Relaxed structures from a DFT study of an adlayer of atomic O on Si-terminated Mo5Si3(110)

They can include metastable forms and reference structures, such as a clean host or a free molecule. Learned potentials proposed many of the starting structures, and made any amorphous part.

A slab (Mo30O20Si24), relaxed in rev-vdW-DF2 with the first 21 atoms held:
74
Lattice="10.0396 0 0 -0.743 10.012 0 0 0 22.5" pbc="T T F"
Si 9.141 0.834 6
Si 7.344 2.503 6
Si 5.547 4.172 6
Si 3.75 5.84 6
Si 1.953 7.509 6
Si 0.156 9.178 6
Mo 6.842 0.161 7.01
Mo 1.4 1.508 7.01
Mo 3.248 3.498 7.01
Mo 7.846 4.845 7.01
Mo -0.346 6.835 7.01
Mo 4.251 8.183 7.01
Si 4.121 0.834 7.129
Si 0.527 4.172 7.129
Si 6.973 7.509 7.129
Mo 8.93 2.409 8.058
Mo 5.758 2.597 8.058
Mo 5.335 5.746 8.058
Mo 2.164 5.935 8.058
Mo 1.741 9.083 8.058
Mo 8.61 9.272 8.058
Si 0.735 0.821 9.342
Si 3.634 7.474 9.273
Mo 4.989 0.002 9.382
Si 7.457 0.855 9.356
Mo 1.401 3.31 9.401
Si 3.895 4.128 9.364
Si 7.15 4.165 9.442
Mo 7.882 6.691 9.448
Si 0.289 7.531 9.395
Mo 6.106 8.363 9.446
Mo 3.21 1.59 9.479
Mo -0.345 4.991 9.484
Mo 2.2 5.871 10.633
Mo 8.815 2.471 10.75
Mo 5.655 2.437 10.798
Mo 5.294 5.709 10.845
Mo 1.866 9.033 10.783
Mo 8.649 9.323 10.788
Mo 4.351 8.204 11.486
Mo 1.333 1.46 11.653
Mo 3.069 3.471 11.686
Mo 8.071 5.145 11.654
Mo 6.972 0.192 11.758
Mo -0.285 7.134 11.819
Si 0.593 4.192 11.913
Si 6.907 7.592 11.854
O 7.308 2.217 12.245
O 5.095 3.997 12.307
O 3.763 6.36 12.312
O 5.197 1.168 12.474
O -0.059 2.745 12.512
Si 3.687 0.533 12.599
O 1.576 7.841 12.578
O -0.207 5.258 12.912
O 7.901 6.779 12.927
O 5.799 8.463 12.885
O 0.202 0.214 13.108
O 2.786 1.871 13.083
O 2.558 4.435 13.55
Si 8.586 0.298 13.677
O 7.355 4.295 13.66
Si 3.416 5.747 13.845
Si -0.52 8.601 13.82
Si 7.362 2.619 13.886
Si 5.67 4.2 13.859
O 3.058 9.525 13.94
Si 2.086 8.241 14.121
O 8.418 1.677 14.633
O 5.861 2.731 14.586
O 4.873 5.386 14.564
O 8.123 8.987 14.629
O 2.822 6.947 14.757
O 0.708 8.556 14.922

A slab (Mo30O20Si24), relaxed in rev-vdW-DF2 with the first 21 atoms held:
74
Lattice="10.0396 0 0 -0.743 10.012 0 0 0 22.5" pbc="T T F"
Si 9.141 0.834 6
Si 7.344 2.503 6
Si 5.547 4.172 6
Si 3.75 5.84 6
Si 1.953 7.509 6
Si 0.156 9.178 6
Mo 6.842 0.161 7.01
Mo 1.4 1.508 7.01
Mo 3.248 3.498 7.01
Mo 7.846 4.845 7.01
Mo -0.346 6.835 7.01
Mo 4.251 8.183 7.01
Si 4.121 0.834 7.129
Si 0.527 4.172 7.129
Si 6.973 7.509 7.129
Mo 8.93 2.409 8.058
Mo 5.758 2.597 8.058
Mo 5.335 5.746 8.058
Mo 2.164 5.935 8.058
Mo 1.741 9.083 8.058
Mo 8.61 9.272 8.058
Si 0.785 0.817 9.291
Si 3.916 4.17 9.323
Si 3.627 7.493 9.293
Mo 5.049 0.035 9.398
Si 7.512 0.885 9.39
Mo 1.402 3.322 9.373
Si 7.148 4.226 9.415
Si 0.223 7.485 9.418
Mo 6.1 8.339 9.417
Mo 3.264 1.652 9.467
Mo -0.343 4.957 9.534
Mo 7.85 6.661 9.474
Mo 1.774 8.982 10.65
Mo 8.936 2.619 10.749
Mo 2.173 5.814 10.667
Mo 8.656 9.406 10.76
Mo 5.848 2.551 10.905
Mo 5.238 5.661 10.937
Mo 4.289 8.11 11.55
Mo 6.763 0.058 11.645
Mo 1.252 1.481 11.561
Mo 3.189 3.327 11.552
Si 6.885 7.666 11.82
Mo 7.817 5.078 11.882
Mo -0.208 7.169 11.925
Si 3.714 0.602 12.2
O 7.547 3.024 12.243
Si 0.771 4.491 12.346
O 5.236 1.21 12.44
O 5.03 3.98 12.418
O 3.683 6.219 12.363
O 0.132 2.951 12.452
O 7.909 6.865 12.851
O 5.791 8.416 12.938
O 2.819 1.803 12.968
O 9.615 5.335 13.106
O 3.046 9.128 13.122
O 0.08 0.507 13.163
O 7.467 0.957 13.486
O 2.104 4.399 13.472
Si 1.763 8.067 13.539
Si 3.125 5.633 13.832
Si -0.496 8.886 13.783
Si 7.376 2.672 13.969
Si 5.499 4.129 14.04
O 7.109 4.513 13.994
Si 8.888 0.792 14.276
O 2.457 6.917 14.515
O 5.827 2.641 14.632
O 0.914 8.97 14.631
O 4.379 5.067 14.719
O 8.717 2.309 14.921
O 8.349 9.319 14.92

A slab (Mo30O20Si24), relaxed in rev-vdW-DF2 with the first 21 atoms held:
74
Lattice="10.0396 0 0 -0.743 10.012 0 0 0 22.5" pbc="T T F"
Si 9.141 0.834 6
Si 7.344 2.503 6
Si 5.547 4.172 6
Si 3.75 5.84 6
Si 1.953 7.509 6
Si 0.156 9.178 6
Mo 6.842 0.161 7.01
Mo 1.4 1.508 7.01
Mo 3.248 3.498 7.01
Mo 7.846 4.845 7.01
Mo -0.346 6.835 7.01
Mo 4.251 8.183 7.01
Si 4.121 0.834 7.129
Si 0.527 4.172 7.129
Si 6.973 7.509 7.129
Mo 8.93 2.409 8.058
Mo 5.758 2.597 8.058
Mo 5.335 5.746 8.058
Mo 2.164 5.935 8.058
Mo 1.741 9.083 8.058
Mo 8.61 9.272 8.058
Si 7.476 0.82 9.318
Si 0.795 0.881 9.301
Mo 5.006 0.039 9.416
Mo 3.272 1.686 9.425
Si 3.906 4.221 9.417
Si 7.165 4.211 9.377
Si 3.617 7.416 9.388
Si 0.216 7.496 9.38
Mo 6.058 8.319 9.414
Mo 1.43 3.368 9.468
Mo -0.34 4.996 9.492
Mo 7.828 6.66 9.468
Mo 8.856 2.487 10.649
Mo 1.795 8.982 10.642
Mo 8.705 9.37 10.683
Mo 5.837 2.609 10.926
Mo 1.949 6.02 10.858
Mo 5.328 5.642 10.963
Mo 6.866 0.216 11.616
Mo 1.359 1.414 11.608
Mo 4.445 8.23 11.604
Mo 2.999 3.374 11.711
Mo 7.787 4.923 11.822
Si 7.041 7.803 11.789
Mo -0.422 7.081 11.899
Si 3.786 0.665 12.037
Si 0.384 4.052 11.96
O 7.59 2.929 12.27
O 5.269 1.326 12.446
O 4.955 3.888 12.444
O 1.562 7.595 12.367
O 2.546 5.184 12.744
O 4.695 6.481 12.775
O 7.797 6.705 12.811
O 1.385 3.043 12.927
O 5.996 8.589 12.899
O 9.607 5.051 13.018
O 0.225 0.529 13.275
O 3.304 9.36 13.307
O 7.557 0.934 13.543
Si 3.575 5.879 13.793
Si 2.203 8.273 13.807
Si -0.486 8.842 13.808
Si 7.416 2.635 14.004
O 7.057 4.429 13.969
Si 5.463 3.975 14.068
Si 8.994 0.81 14.324
O 2.889 7.065 14.647
O 0.959 8.854 14.633
O 5.879 2.53 14.7
O 4.309 4.825 14.81
O 8.808 2.351 14.912
O 8.434 9.341 14.993

A slab (Mo30O24Si24), relaxed in rev-vdW-DF2 with the first 21 atoms held:
78
Lattice="10.0396 0 0 -0.743 10.012 0 0 0 22.5" pbc="T T F"
Si 9.141 0.834 6
Si 7.344 2.503 6
Si 5.547 4.172 6
Si 3.75 5.84 6
Si 1.953 7.509 6
Si 0.156 9.178 6
Mo 6.842 0.161 7.01
Mo 1.4 1.508 7.01
Mo 3.248 3.498 7.01
Mo 7.846 4.845 7.01
Mo -0.346 6.835 7.01
Mo 4.251 8.183 7.01
Si 4.121 0.834 7.129
Si 0.527 4.172 7.129
Si 6.973 7.509 7.129
Mo 8.93 2.409 8.058
Mo 5.758 2.597 8.058
Mo 5.335 5.746 8.058
Mo 2.164 5.935 8.058
Mo 1.741 9.083 8.058
Mo 8.61 9.272 8.058
Si 0.805 0.868 9.332
Si 7.251 4.205 9.332
Si 3.657 7.543 9.332
Si 7.476 0.844 9.37
Si 3.882 4.181 9.37
Si 0.288 7.518 9.37
Mo 5.022 0.02 9.456
Mo 3.242 1.673 9.456
Mo 1.428 3.358 9.456
Mo -0.352 5.01 9.456
Mo 7.873 6.695 9.456
Mo 6.094 8.347 9.456
Mo 8.981 2.465 10.673
Mo 5.387 5.802 10.673
Mo 1.793 9.14 10.673
Mo 5.827 2.672 10.83
Mo 2.233 6.009 10.83
Mo 8.678 9.347 10.83
Mo 6.721 0.031 11.68
Mo 3.127 3.368 11.68
Mo -0.468 6.706 11.68
Si 4.228 0.95 11.799
Si 0.634 4.288 11.799
Si 7.079 7.625 11.799
Mo 1.279 1.378 11.929
Mo 7.724 4.716 11.929
Mo 4.13 8.053 11.929
O 9.338 1.023 12.154
O 7.516 2.714 12.154
O 5.743 4.36 12.154
O 3.922 6.051 12.154
O 2.149 7.697 12.154
O 0.328 9.389 12.154
O 3.108 1.613 12.843
O 1.378 3.22 12.843
O 9.554 4.951 12.843
O 7.823 6.558 12.843
O 5.96 8.288 12.843
O 4.229 9.895 12.843
O 7.402 0.765 13.581
O 3.808 4.102 13.581
O 0.214 7.439 13.581
Si 9.1 0.8 13.974
O 0.822 0.886 13.958
Si 7.312 2.46 13.974
Si 5.506 4.138 13.974
O 7.267 4.223 13.958
Si 3.718 5.798 13.974
Si 1.912 7.475 13.974
O 3.673 7.561 13.958
Si 0.124 9.135 13.974
O 5.714 2.55 14.428
O 2.12 5.888 14.428
O 8.565 9.225 14.428
O 8.769 2.237 14.736
O 5.175 5.574 14.736
O 1.581 8.911 14.736

A slab (Mo30O24Si24), relaxed in rev-vdW-DF2 with the first 21 atoms held:
78
Lattice="10.0396 0 0 -0.743 10.012 0 0 0 22.5" pbc="T T F"
Si 9.141 0.834 6
Si 7.344 2.503 6
Si 5.547 4.172 6
Si 3.75 5.84 6
Si 1.953 7.509 6
Si 0.156 9.178 6
Mo 6.842 0.161 7.01
Mo 1.4 1.508 7.01
Mo 3.248 3.498 7.01
Mo 7.846 4.845 7.01
Mo -0.346 6.835 7.01
Mo 4.251 8.183 7.01
Si 4.121 0.834 7.129
Si 0.527 4.172 7.129
Si 6.973 7.509 7.129
Mo 8.93 2.409 8.058
Mo 5.758 2.597 8.058
Mo 5.335 5.746 8.058
Mo 2.164 5.935 8.058
Mo 1.741 9.083 8.058
Mo 8.61 9.272 8.058
Si 3.828 4.19 9.33
Si 7.237 4.171 9.348
Si 3.54 7.534 9.303
Si 0.821 0.831 9.369
Si 7.526 0.769 9.357
Mo 1.435 3.368 9.447
Mo 9.667 4.982 9.437
Mo 7.85 6.659 9.442
Si 0.267 7.501 9.357
Mo 6.091 8.301 9.438
Mo 5.012 0.003 9.457
Mo 3.281 1.681 9.508
Mo 5.294 5.819 10.688
Mo 6.088 2.431 10.793
Mo 9 2.37 10.753
Mo 2.117 5.99 10.799
Mo 1.584 9.1 10.78
Mo 8.605 9.237 10.799
Mo 4.285 8.08 11.588
Mo -0.309 6.687 11.741
Mo 6.084 9.958 11.722
Mo 1.415 1.623 11.77
Mo 3.455 3.82 11.847
Si 0.506 4.095 11.791
Si 4.115 0.735 11.883
O 5.517 4.101 11.864
Mo 7.547 4.841 11.913
Si 6.909 7.549 11.936
O 3.74 5.879 12.026
O 9.564 0.913 12.151
O 7.634 2.84 12.268
O 0.095 8.611 12.372
O 5.526 1.316 12.54
O 3.205 1.919 12.634
O 2.842 9.298 12.568
O 9.418 4.927 12.738
O 1.634 3.59 12.894
O 1.44 6.483 12.927
O 7.879 6.67 12.958
O 5.776 8.322 12.99
O 7.612 0.753 13.616
O 1.142 0.767 13.871
Si 9.306 0.822 13.916
Si 7.434 2.437 14.022
O 4.161 4.168 14.048
Si 0.245 9.133 13.989
O 7.034 4.253 14.053
Si 2.009 6.85 14.392
O 3.689 6.956 14.434
O 8.739 9.28 14.533
O 9.021 2.329 14.578
Si 5.631 3.928 14.873
O 1.196 8.18 14.893
O 6.115 2.384 15.115
Si 3.743 5.435 15.104
O 2.123 5.517 15.44
O 5.064 5.008 16.025

A slab (Mo30O24Si24), relaxed in rev-vdW-DF2 with the first 21 atoms held:
78
Lattice="10.0396 0 0 -0.743 10.012 0 0 0 22.5" pbc="T T F"
Si 9.141 0.834 6
Si 7.344 2.503 6
Si 5.547 4.172 6
Si 3.75 5.84 6
Si 1.953 7.509 6
Si 0.156 9.178 6
Mo 6.842 0.161 7.01
Mo 1.4 1.508 7.01
Mo 3.248 3.498 7.01
Mo 7.846 4.845 7.01
Mo -0.346 6.835 7.01
Mo 4.251 8.183 7.01
Si 4.121 0.834 7.129
Si 0.527 4.172 7.129
Si 6.973 7.509 7.129
Mo 8.93 2.409 8.058
Mo 5.758 2.597 8.058
Mo 5.335 5.746 8.058
Mo 2.164 5.935 8.058
Mo 1.741 9.083 8.058
Mo 8.61 9.272 8.058
Si 0.743 0.89 9.35
Si 0.258 7.517 9.309
Si 3.682 7.494 9.326
Si 7.406 0.905 9.39
Mo 1.444 3.37 9.439
Si 3.948 4.097 9.393
Si 7.265 4.213 9.353
Mo 6.097 8.375 9.437
Mo 4.243 10.005 9.448
Mo 3.192 1.615 9.457
Mo -0.341 5.034 9.456
Mo 7.871 6.723 9.47
Mo 8.959 2.479 10.741
Mo 5.414 5.838 10.694
Mo 5.809 2.697 10.84
Mo 2.371 5.839 10.771
Mo 1.803 8.868 10.753
Mo 8.485 9.438 10.783
Mo 3.029 3.316 11.707
Mo 5.985 10.005 11.731
Si 4.201 0.949 11.795
Si 0.583 4.181 11.789
Mo -0.312 7.065 11.787
Mo 4.112 8.268 11.811
Mo 1.31 1.222 11.909
Mo 7.781 4.794 11.931
Si 6.959 7.612 11.854
O 0.148 9.145 11.894
O 1.627 7.169 12.032
O 7.497 2.774 12.182
O 5.77 4.419 12.155
O 3.97 6.279 12.176
O 9.387 1.038 12.263
O -0.31 5.21 12.745
O 7.964 6.691 12.812
O 3.082 1.565 12.879
O 1.264 3.08 12.858
O 4.241 9.976 12.892
O 5.939 8.285 12.981
O 3.764 4.249 13.525
O 7.424 0.816 13.652
Si 5.504 4.288 13.923
Si 3.634 5.942 13.944
O 0.249 7.694 13.947
O 3.28 7.73 13.927
O 0.871 0.607 14.025
Si 7.347 2.563 13.969
O 7.309 4.349 13.965
Si 9.099 0.814 14.073
O 5.731 2.699 14.404
O 5.144 5.762 14.629
Si 1.797 7.478 14.647
O 8.847 2.338 14.687
Si 0.012 9.139 14.793
O 2.187 5.895 14.859
O 8.457 9.432 15.063
O 1.34 8.706 15.711

A slab (Mo30O24Si24), relaxed in rev-vdW-DF2 with the first 21 atoms held:
78
Lattice="10.0396 0 0 -0.743 10.012 0 0 0 22.5" pbc="T T F"
Si 9.141 0.834 6
Si 7.344 2.503 6
Si 5.547 4.172 6
Si 3.75 5.84 6
Si 1.953 7.509 6
Si 0.156 9.178 6
Mo 6.842 0.161 7.01
Mo 1.4 1.508 7.01
Mo 3.248 3.498 7.01
Mo 7.846 4.845 7.01
Mo -0.346 6.835 7.01
Mo 4.251 8.183 7.01
Si 4.121 0.834 7.129
Si 0.527 4.172 7.129
Si 6.973 7.509 7.129
Mo 8.93 2.409 8.058
Mo 5.758 2.597 8.058
Mo 5.335 5.746 8.058
Mo 2.164 5.935 8.058
Mo 1.741 9.083 8.058
Mo 8.61 9.272 8.058
Si 7.253 4.205 9.325
Si 0.808 0.825 9.352
Si 7.435 0.857 9.382
Mo 3.212 1.636 9.442
Mo 1.433 3.357 9.441
Si 3.9 4.139 9.382
Mo -0.342 5.024 9.438
Mo 7.889 6.702 9.438
Si 0.288 7.518 9.362
Si 3.615 7.541 9.353
Mo 6.095 8.35 9.441
Mo 4.247 9.997 9.442
Mo 8.977 2.517 10.666
Mo 5.443 5.797 10.667
Mo 5.83 2.671 10.813
Mo 2.295 5.896 10.815
Mo 8.565 9.396 10.815
Mo 1.637 8.969 10.907
Mo 3.074 3.347 11.707
Mo 5.964 9.984 11.707
Si 4.182 0.896 11.778
Mo 1.414 1.373 11.847
Si 0.63 4.185 11.804
Si 6.982 7.609 11.803
Mo 4.119 8.182 11.848
Mo 7.754 4.743 11.876
Mo -0.251 6.932 11.901
O 9.454 1.094 12.099
O 7.521 2.743 12.127
O 5.777 4.362 12.127
O 3.989 6.167 12.101
O 1.712 7.287 12.258
O -0.046 8.916 12.259
O 9.632 5.064 12.755
O 7.937 6.641 12.754
O 3.159 1.63 12.875
O 1.339 3.184 12.93
O 5.932 8.241 12.929
O 4.247 9.942 12.876
O 7.477 0.805 13.532
O 3.849 4.173 13.533
O 0.88 0.744 13.864
Si 9.167 0.832 13.943
Si 7.378 2.513 13.928
Si 5.559 4.202 13.929
O 7.332 4.288 13.916
Si 3.75 5.861 13.942
O 3.533 7.604 13.866
O 0.093 7.302 13.993
Si 1.84 7.384 14.165
Si 0.043 9.052 14.165
O 5.781 2.617 14.399
O 8.862 2.3 14.649
O 5.236 5.666 14.65
O 2.22 5.842 14.623
O 8.518 9.318 14.627
O 1.552 8.876 14.841
